Relaxed surfaces of Li4ZrNbTe2O12 (P1)

Miller indices refer to the conventional cell with roughly a = 5.3 Å, b = 5.6 Å, c = 7.7 Å, alpha = 85.4°, beta = 90.0°, gamma = 90.0°. A slab's termination, or an adsorbate's site, needn't be the most stable one. Unless it was free, the lattice is the bulk crystal's, which may come from another functional.

A (001) slab (8 Li, 2 Nb, 24 O, 4 Te and 2 Zr atoms), relaxed in r2SCAN with the first 14 atoms held:
40
Lattice="5.1686 0 0 0.0027 5.514 0 0 0 29.0214" pbc="T T F"
O 1.708 2.64 13.042
O 0.955 5.442 13.011
Nb 2.597 0.819 13.414
Te 0.021 3.592 13.442
O 4.189 1.99 14.003
O 3.552 4.767 14.004
Li 2.576 3.315 15.018
Li 0.008 0.661 15.093
O 0.708 3.912 15.283
O 1.926 1.144 15.388
O 4.192 0.267 16.787
O 3.435 2.882 16.779
Te 2.589 1.203 17.201
Zr 0.011 3.913 17.18
Li 2.247 2.428 7.636
Li 0.377 5.213 7.646
O 0.647 3.353 7.766
O 1.999 0.547 7.922
O 3.425 2.244 9.355
O 4.234 5.135 9.364
Zr 0.064 3.219 9.549
Te 2.588 0.53 9.68
O 1.106 1.606 10.338
O 1.665 4.508 10.316
Li 0.038 0.184 11.188
Li 2.621 3.059 11.246
O 3.265 0.796 11.623
O 4.532 3.608 11.717
O 1.036 2.208 17.689
O 1.674 5.149 17.74
Li 0.069 0.925 18.841
O 3.348 1.418 18.961
O 4.574 4.208 19.228
Li 2.586 4.47 19.497
O 0.925 0.498 20.506
O 1.525 3.145 20.477
Nb 2.644 1.607 20.731
Te 5.115 4.384 21.095
O 3.35 5.363 21.228
O 3.959 2.534 21.57

A (001) slab (8 Li, 2 Nb, 24 O, 4 Te and 2 Zr atoms), relaxed in r2SCAN with the first 16 atoms held:
40
Lattice="5.1686 0 0 0.0027 5.514 0 0 0 28.6449" pbc="T T F"
Nb 2.597 0.819 11.653
Te 0.021 3.592 11.681
O 4.189 1.99 12.242
O 3.552 4.767 12.242
Li 0.008 0.661 13.332
Li 2.576 3.315 13.257
O 0.708 3.912 13.521
O 1.926 1.144 13.627
O 4.192 0.267 15.026
O 3.435 2.882 15.018
Te 2.589 1.203 15.44
Zr 0.011 3.913 15.419
O 1.075 2.253 16.02
O 1.656 5.159 16.008
Li 0.024 0.897 17.026
Li 2.612 3.779 17.097
Te 2.395 0.505 7.231
O 3.507 2.136 7.462
O 4.06 5.054 7.51
Zr 5.017 3.318 8.037
O 1.522 4.519 8.184
O 1.1 1.661 8.255
Li 5.104 0.408 9.367
Li 2.495 2.695 9.377
O 4.427 3.505 9.93
O 3.242 0.872 9.979
O 1.554 2.595 11.196
O 0.873 5.28 11.211
O 3.28 1.462 17.201
O 4.549 4.225 17.371
O 0.954 0.431 18.668
O 1.613 3.249 18.652
Nb 2.553 1.454 19.242
Te 0.043 4.237 19.189
O 4.191 2.676 19.648
O 3.639 5.369 19.666
Li 0.194 1.014 20.829
Li 2.439 3.832 20.776
O 1.949 1.792 20.886
O 0.671 4.555 20.897

A (11-1) slab (16 Li, 4 Nb, 48 O, 8 Te and 4 Zr atoms), relaxed in r2SCAN with the first 30 atoms held:
80
Lattice="7.5558 0 0 -3.049 8.627 0 0 0 27.8663" pbc="T T F"
O 3.292 5.278 11.515
O 3.56 8.161 11.857
O 4.296 1.322 12.105
Li 4.196 3.581 12.09
Li 0.481 3.688 12.126
O 0.913 6.946 12.434
O -1.177 8.577 12.72
O 2.126 2.829 12.824
Zr 2.852 6.598 13.041
Te -0.888 6.63 13.056
O 6.855 1.965 13.311
O -0.478 4.793 13.488
O 4.888 6.529 13.721
Li 0.157 0.214 13.752
Li 4.025 0.319 13.793
O 4.588 3.534 14.074
O 2.374 5.193 14.415
O 2.636 8.118 14.541
Te 2.61 3.236 14.69
Nb 6.382 3.204 14.69
O -0.242 7.128 14.802
O 3.075 1.385 15.144
O 0.762 3.173 15.392
Li 0.662 5.431 15.377
Li 4.503 5.538 15.413
O 0.428 0.169 15.721
O 5.895 1.8 16.007
O -1.408 4.68 16.111
Zr -0.682 8.448 16.328
Te 3.134 8.48 16.343
Te -1.343 7.855 7.233
O 1.237 8.409 7.224
O 4.23 7.817 7.511
Li 0.763 2.714 7.719
O 1.729 0.979 7.784
O -0.881 3.39 8.106
O 2.218 3.91 8.079
Nb 2.567 8.117 8.343
Li 3.15 2.106 8.362
O -0.933 6.629 8.592
O 4.38 5.093 9.269
O 2.187 6.589 9.34
Zr -1.175 4.575 9.447
O 5.679 0.892 9.628
Te 2.598 4.639 9.725
O 2.943 0.082 10.103
O 3.016 2.848 10.304
O 0.81 4.671 10.394
Li 0.354 6.862 10.392
Li 4.542 6.612 10.598
O 0.45 1.582 10.918
O 5.925 3.219 11.113
Nb 2.365 1.226 11.283
O -1.358 6.198 11.308
Te 6.153 1.374 11.424
O 3.166 3.686 16.457
O 3.484 6.63 16.669
Li 4.079 2.016 16.86
O 1.369 8.522 17.012
Li 1.224 2.868 17.31
O 0.896 5.334 17.272
O -1.256 6.962 17.639
Te -0.946 5.111 17.95
O 2.248 1.271 17.974
O 6.907 0.191 18.108
Nb 2.699 5.285 18.051
O -0.537 3.23 18.171
O 4.763 4.955 18.498
Li 4.619 7.157 18.651
O 2.32 3.867 19.219
Zr 6.338 1.71 19.267
O 2.641 6.571 19.29
O 4.408 2.101 19.716
O -0.377 5.345 19.7
Te 2.583 1.378 19.868
Li 4.124 3.946 19.93
Li 0.812 6.802 19.857
Li 0.599 3.779 20.153
O -0.024 8.303 20.262
O -0.057 1.995 20.664
